Relaxed structures: Fm-3m Pd(100) on Pm-3m LaAlO3(100)

8 cells of Pd(100) on 4 of LaAlO3(100), with [010] along [010]; the film is strained by −3.1% and −3.1% in the plane and +4.5% along its normal. The learned potential PET-MAD placed the film on the substrate, for up to three pairs of terminations. DFT then relaxed up to 6 Å on each side of the interface, with the rest of the substrate held and the rest of the film rigid, and the same atoms of each slab alone.

The interface (Al20La20O60Pd48), relaxed in r2SCAN+rVV10:
148
Lattice="7.5497 0 0 0 7.5497 0 0 0 44.8" pbc="T T F"
O 5.663 3.775 7.056
La 3.934 3.773 8.349
La 7.397 3.777 8.347
O 1.887 1.883 8.361
O 1.878 5.673 8.362
O 5.656 1.515 8.51
O 5.662 6.032 8.511
La 3.807 -0.001 8.629
La 7.521 7.549 8.629
O 5.663 3.773 10.141
O 1.889 0 10.327
O 0 1.873 10.342
Al 1.887 1.929 10.292
O 3.774 1.874 10.345
Al 1.886 5.62 10.293
O 0 5.674 10.347
O 3.774 5.673 10.343
Al 5.662 1.863 10.371
O 1.887 3.775 10.427
Al 5.662 5.685 10.372
O 5.662 7.548 10.633
O 1.886 1.855 12.241
O 5.664 2.01 12.243
La 0.015 3.777 12.234
La 3.756 3.777 12.233
O 5.661 5.537 12.242
O 1.888 5.694 12.241
La 0.033 0.003 12.265
La 3.739 0.002 12.264
O 1.887 0 14.13
O 5.662 0 14.13
O 0 1.887 14.13
Al 1.887 1.887 14.13
O 3.775 1.887 14.13
Al 5.662 1.887 14.13
O 1.887 3.775 14.13
O 5.662 3.775 14.13
O 0 5.662 14.13
Al 1.887 5.662 14.13
O 3.775 5.662 14.13
Al 5.662 5.662 14.13
La 0 0 16.017
La 3.775 0 16.017
O 1.887 1.887 16.017
O 5.662 1.887 16.017
La 0 3.775 16.017
La 3.775 3.775 16.017
O 1.887 5.662 16.017
O 5.662 5.662 16.017
O 1.887 0 17.905
O 5.662 0 17.905
O 0 1.887 17.905
Al 1.887 1.887 17.905
O 3.775 1.887 17.905
Al 5.662 1.887 17.905
O 1.887 3.775 17.905
O 5.662 3.775 17.905
O 0 5.662 17.905
Al 1.887 5.662 17.905
O 3.775 5.662 17.905
Al 5.662 5.662 17.905
La 0 0 19.792
La 3.775 0 19.792
O 1.887 1.887 19.792
O 5.662 1.887 19.792
La 0 3.775 19.792
La 3.775 3.775 19.792
O 1.887 5.662 19.792
O 5.662 5.662 19.792
O 1.887 0.001 21.631
O 5.662 3.775 21.569
Al 1.887 1.877 21.664
O 3.78 1.878 21.689
Al 5.662 1.919 21.694
O 7.545 1.879 21.689
O 1.888 3.774 21.703
Al 5.662 5.633 21.692
Al 1.887 5.673 21.665
O 3.779 5.672 21.687
O 7.545 5.671 21.687
O 5.662 0.002 21.824
La 0.049 0.006 23.585
La 3.725 0.006 23.585
O 1.887 1.831 23.551
O 5.662 2.168 23.636
La 0.046 3.771 23.572
La 3.728 3.771 23.572
O 5.662 5.391 23.624
O 1.887 5.716 23.552
O 5.662 0.009 25.122
O 1.887 3.77 25.321
Al 1.887 1.897 25.416
O 3.807 1.939 25.398
O 7.517 1.939 25.398
Al 1.887 5.647 25.413
O 3.814 5.597 25.388
O 7.51 5.597 25.388
Al 5.662 5.824 25.418
O 1.887 7.548 25.406
Al 5.662 1.755 25.461
Pd 5.661 3.367 27.509
Pd 0.354 1.874 27.601
Pd 3.419 1.874 27.601
Pd 1.887 4.136 27.61
Pd 4.182 5.582 27.575
Pd 7.141 5.582 27.575
Pd 1.887 7.121 27.63
Pd 5.661 0.318 27.689
Pd 3.781 3.737 29.667
Pd 7.541 3.736 29.667
Pd 0.005 7.518 29.674
Pd 3.768 7.517 29.674
Pd 1.887 1.859 29.762
Pd 5.661 1.871 29.787
Pd 1.886 5.619 29.777
Pd 5.661 5.628 29.753
Pd 0.018 1.856 31.778
Pd 3.754 1.856 31.778
Pd 5.661 3.725 31.777
Pd 1.886 3.761 31.77
Pd 3.797 5.627 31.774
Pd 7.525 5.627 31.774
Pd 1.886 7.496 31.766
Pd 5.661 7.534 31.776
Pd 1.886 1.853 33.827
Pd 5.66 1.853 33.827
Pd 3.773 3.741 33.827
Pd 7.548 3.741 33.827
Pd 1.886 5.628 33.827
Pd 5.66 5.628 33.827
Pd 3.773 7.516 33.827
Pd 7.548 7.516 33.827
Pd 3.769 1.847 35.855
Pd 7.543 1.847 35.855
Pd 1.881 3.735 35.855
Pd 5.656 3.735 35.855
Pd 3.769 5.622 35.855
Pd 7.543 5.622 35.855
Pd 1.881 7.51 35.855
Pd 5.656 7.51 35.855
Pd 1.88 1.848 37.873
Pd 5.655 1.848 37.873
Pd 3.768 3.735 37.873
Pd 7.543 3.735 37.873
Pd 1.88 5.622 37.873
Pd 5.655 5.622 37.873
Pd 3.768 7.51 37.873
Pd 7.543 7.51 37.873

The strained slab of Fm-3m Pd(100) alone (Pd48), relaxed in r2SCAN+rVV10:
48
Lattice="7.5497 0 0 0 7.5497 0 0 0 24" pbc="T T F"
Pd 0 1.858 6.876
Pd 3.77 1.864 6.875
Pd 5.663 3.746 6.876
Pd 1.882 3.751 6.876
Pd 3.775 5.633 6.875
Pd 7.545 5.639 6.876
Pd 1.888 7.521 6.876
Pd 5.657 7.526 6.876
Pd 1.885 1.861 8.909
Pd 5.66 1.861 8.909
Pd 3.772 3.748 8.909
Pd 7.547 3.749 8.909
Pd 1.885 5.636 8.909
Pd 5.659 5.636 8.908
Pd 3.772 7.524 8.909
Pd 7.548 7.523 8.908
Pd 3.772 1.861 10.965
Pd 7.547 1.86 10.965
Pd 1.884 3.748 10.965
Pd 5.66 3.749 10.964
Pd 3.772 5.636 10.965
Pd 7.547 5.637 10.965
Pd 1.885 7.523 10.965
Pd 5.659 7.523 10.964
Pd 1.884 1.861 13.008
Pd 5.659 1.861 13.008
Pd 3.772 3.748 13.008
Pd 7.547 3.748 13.008
Pd 1.884 5.636 13.008
Pd 5.659 5.636 13.008
Pd 3.772 7.523 13.008
Pd 7.547 7.523 13.008
Pd 3.767 1.855 15.035
Pd 7.542 1.855 15.035
Pd 1.88 3.742 15.035
Pd 5.655 3.742 15.035
Pd 3.767 5.63 15.035
Pd 7.542 5.63 15.035
Pd 1.88 7.517 15.035
Pd 5.655 7.517 15.035
Pd 1.879 1.855 17.054
Pd 5.654 1.855 17.054
Pd 3.766 3.742 17.054
Pd 7.541 3.742 17.054
Pd 1.879 5.63 17.054
Pd 5.654 5.63 17.054
Pd 3.766 7.517 17.054
Pd 7.541 7.517 17.054

The interface (Al20La20O60Pd48), relaxed in r2SCAN+rVV10:
148
Lattice="7.5497 0 0 0 7.5497 0 0 0 43.2" pbc="T T F"
O 0.111 2.016 6.708
O 3.663 2.019 6.707
O 0.109 5.532 6.708
O 3.662 5.53 6.707
O 5.662 7.549 6.719
Al 5.663 1.917 6.762
O 5.663 3.774 6.808
Al 5.663 5.633 6.762
Al 1.887 1.713 6.867
Al 1.886 5.838 6.868
O 1.888 0 6.997
La 3.849 0.001 8.588
La 7.475 0.002 8.588
O 5.661 1.831 8.604
O 1.887 2.134 8.611
La 3.841 3.777 8.582
La 7.483 3.776 8.583
O 1.887 5.41 8.61
O 5.661 5.715 8.604
O 1.886 7.548 10.377
Al 1.888 1.913 10.494
O 3.782 1.868 10.492
Al 5.662 1.879 10.513
O 7.543 1.874 10.492
O 5.661 3.774 10.462
Al 1.888 5.634 10.494
O 3.781 5.678 10.492
Al 5.662 5.668 10.512
O 7.543 5.672 10.492
O 5.666 7.549 10.522
O 1.892 3.774 10.628
La 0 0 12.375
La 3.775 0 12.375
O 1.887 1.887 12.375
O 5.662 1.887 12.375
La 0 3.775 12.375
La 3.775 3.775 12.375
O 1.887 5.662 12.375
O 5.662 5.662 12.375
O 1.887 0 14.262
O 5.662 0 14.262
O 0 1.887 14.262
Al 1.887 1.887 14.262
O 3.775 1.887 14.262
Al 5.662 1.887 14.262
O 1.887 3.775 14.262
O 5.662 3.775 14.262
O 0 5.662 14.262
Al 1.887 5.662 14.262
O 3.775 5.662 14.262
Al 5.662 5.662 14.262
La 0 0 16.15
La 3.775 0 16.15
O 1.887 1.887 16.15
O 5.662 1.887 16.15
La 0 3.775 16.15
La 3.775 3.775 16.15
O 1.887 5.662 16.15
O 5.662 5.662 16.15
O 1.887 0 18.037
O 5.662 0 18.037
O 0 1.887 18.037
Al 1.887 1.887 18.037
O 3.775 1.887 18.037
Al 5.662 1.887 18.037
O 1.887 3.775 18.037
O 5.662 3.775 18.037
O 0 5.662 18.037
Al 1.887 5.662 18.037
O 3.775 5.662 18.037
Al 5.662 5.662 18.037
La 3.792 0 19.918
La 7.541 0 19.917
O 5.663 1.847 19.932
O 1.891 1.983 19.925
La 0.004 3.775 19.928
La 3.775 3.775 19.916
O 1.893 5.567 19.925
O 5.661 5.703 19.932
O 1.904 0 21.584
Al 1.889 1.866 21.807
O 3.79 1.899 21.823
Al 5.673 1.897 21.839
O 7.545 1.888 21.815
O 5.679 3.775 21.763
Al 1.889 5.684 21.807
O 3.79 5.652 21.825
Al 5.673 5.653 21.839
O 7.545 5.663 21.812
O 5.662 0 21.901
O 1.893 3.775 21.954
La 0.038 0.001 23.664
La 3.714 0 23.663
O 1.876 1.616 23.66
La 0.075 3.777 23.728
La 3.818 3.774 23.657
O 1.873 5.935 23.66
O 5.673 2.001 23.802
O 5.677 5.549 23.802
O 2.038 3.776 25.3
Pd 5.387 1.694 26.123
Pd 5.39 5.859 26.122
Pd 1.545 2.02 26.379
Pd 1.542 5.532 26.379
Pd 3.338 0 26.463
Pd 7.373 0.003 26.466
Pd 7.035 3.775 26.525
Pd 3.724 3.778 26.6
Pd 5.368 0.001 28.379
Pd 1.574 0.002 28.461
Pd 3.501 1.858 28.466
Pd 7.21 1.88 28.47
Pd 1.573 3.776 28.515
Pd 5.355 3.777 28.547
Pd 3.5 5.695 28.468
Pd 7.211 5.673 28.47
Pd 3.461 0.002 30.511
Pd 7.256 0.002 30.519
Pd 1.586 1.893 30.516
Pd 5.354 1.863 30.539
Pd 3.476 3.776 30.526
Pd 7.239 3.776 30.534
Pd 1.585 5.66 30.516
Pd 5.354 5.691 30.539
Pd 1.583 0.001 32.573
Pd 5.358 0.001 32.573
Pd 3.471 1.889 32.573
Pd 7.245 1.889 32.573
Pd 1.583 3.776 32.573
Pd 5.358 3.776 32.573
Pd 3.471 5.663 32.573
Pd 7.245 5.663 32.573
Pd 1.579 1.883 34.6
Pd 5.354 1.883 34.6
Pd 3.466 3.77 34.6
Pd 7.241 3.77 34.6
Pd 1.579 5.657 34.6
Pd 5.354 5.657 34.6
Pd 3.466 7.545 34.6
Pd 7.241 7.545 34.6
Pd 3.465 1.883 36.619
Pd 7.24 1.883 36.619
Pd 1.578 3.77 36.619
Pd 5.353 3.77 36.619
Pd 3.465 5.658 36.619
Pd 7.24 5.658 36.619
Pd 1.578 7.545 36.619
Pd 5.353 7.545 36.619

The interface (Al20La20O60Pd48), relaxed in r2SCAN+rVV10:
148
Lattice="7.5497 0 0 0 7.5497 0 0 0 44.8" pbc="T T F"
O 5.934 1.886 6.77
O 5.935 5.662 6.771
La 7.214 0.001 6.981
La 7.213 3.775 6.981
O 1.81 0 8.462
O 1.813 3.774 8.463
O 0.097 1.887 8.617
Al 5.506 1.888 8.614
O 0.097 5.66 8.616
Al 5.505 5.664 8.613
O 5.719 0 8.755
Al 1.943 1.887 8.8
O 5.716 3.775 8.754
Al 1.943 5.662 8.799
O 3.734 1.888 8.855
O 3.733 5.665 8.854
La 3.81 0.002 10.545
La 3.811 3.779 10.544
La 7.515 0.005 10.579
O 1.842 1.884 10.601
O 5.708 1.887 10.567
La 7.513 3.778 10.579
O 1.843 5.661 10.6
O 5.706 5.66 10.567
O 1.887 0 12.465
O 5.662 0 12.465
O 0 1.887 12.465
Al 1.887 1.887 12.465
O 3.775 1.887 12.465
Al 5.662 1.887 12.465
O 1.887 3.775 12.465
O 5.662 3.775 12.465
O 0 5.662 12.465
Al 1.887 5.662 12.465
O 3.775 5.662 12.465
Al 5.662 5.662 12.465
La 0 0 14.352
La 3.775 0 14.352
O 1.887 1.887 14.352
O 5.662 1.887 14.352
La 0 3.775 14.352
La 3.775 3.775 14.352
O 1.887 5.662 14.352
O 5.662 5.662 14.352
O 1.887 0 16.24
O 5.662 0 16.24
O 0 1.887 16.24
Al 1.887 1.887 16.24
O 3.775 1.887 16.24
Al 5.662 1.887 16.24
O 1.887 3.775 16.24
O 5.662 3.775 16.24
O 0 5.662 16.24
Al 1.887 5.662 16.24
O 3.775 5.662 16.24
Al 5.662 5.662 16.24
La 0 0 18.127
La 3.775 0 18.127
O 1.887 1.887 18.127
O 5.662 1.887 18.127
La 0 3.775 18.127
La 3.775 3.775 18.127
O 1.887 5.662 18.127
O 5.662 5.662 18.127
O 1.931 0 20.03
O 5.617 0 20.005
O 0.006 1.841 20.041
Al 1.886 1.887 20.021
O 3.768 1.933 19.991
Al 5.665 1.887 20.007
O 1.841 3.775 20.034
O 5.712 3.775 20.009
O 3.768 5.616 19.991
O 0.006 5.708 20.041
Al 1.886 5.662 20.021
Al 5.665 5.662 20.007
O 1.958 1.885 21.938
O 5.592 1.885 21.88
La 3.739 3.774 21.88
O 1.958 5.663 21.938
O 5.592 5.663 21.88
La 3.741 7.549 21.883
La 0.037 3.774 21.951
La 0.041 7.549 21.955
O 7.513 1.894 23.642
O 7.513 5.654 23.642
Al 5.73 1.887 23.672
Al 5.73 5.662 23.672
O 1.967 3.773 23.751
O 1.955 7.548 23.755
O 5.612 -0.001 23.914
Al 1.736 1.887 23.891
O 3.879 1.882 23.944
O 5.598 3.774 23.911
Al 1.736 5.66 23.891
O 3.879 5.667 23.944
La 3.644 -0.001 25.483
La 3.645 3.774 25.481
O 2.102 1.885 25.767
O 2.102 5.658 25.767
Pd 1.289 1.859 27.642
Pd 1.289 5.633 27.642
Pd 6.934 3.744 27.833
Pd 6.935 7.519 27.832
Pd 5.065 1.856 27.931
Pd 5.065 5.631 27.931
Pd 3.187 3.741 28.201
Pd 3.187 7.516 28.201
Pd 7.04 1.856 29.86
Pd 7.04 5.631 29.86
Pd 1.265 3.743 29.981
Pd 5.173 3.743 30.014
Pd 1.265 7.518 29.981
Pd 5.173 7.517 30.014
Pd 3.201 1.855 30.07
Pd 3.201 5.629 30.07
Pd 1.313 1.854 32.045
Pd 5.131 1.854 32.049
Pd 3.214 3.741 32.037
Pd 7.004 3.741 32.026
Pd 1.313 5.629 32.045
Pd 5.131 5.629 32.049
Pd 3.214 7.516 32.037
Pd 7.004 7.516 32.026
Pd 3.221 1.853 34.085
Pd 6.996 1.853 34.085
Pd 1.334 3.74 34.085
Pd 5.109 3.74 34.085
Pd 3.221 5.628 34.085
Pd 6.996 5.628 34.085
Pd 1.334 7.515 34.085
Pd 5.109 7.515 34.085
Pd 1.329 1.847 36.112
Pd 5.104 1.847 36.112
Pd 3.217 3.734 36.112
Pd 6.992 3.734 36.112
Pd 1.329 5.622 36.112
Pd 5.104 5.622 36.112
Pd 3.217 7.509 36.112
Pd 6.992 7.509 36.112
Pd 3.216 1.847 38.131
Pd 6.99 1.847 38.131
Pd 1.328 3.735 38.131
Pd 5.103 3.735 38.131
Pd 3.216 5.622 38.131
Pd 6.99 5.622 38.131
Pd 1.328 7.509 38.131
Pd 5.103 7.509 38.131
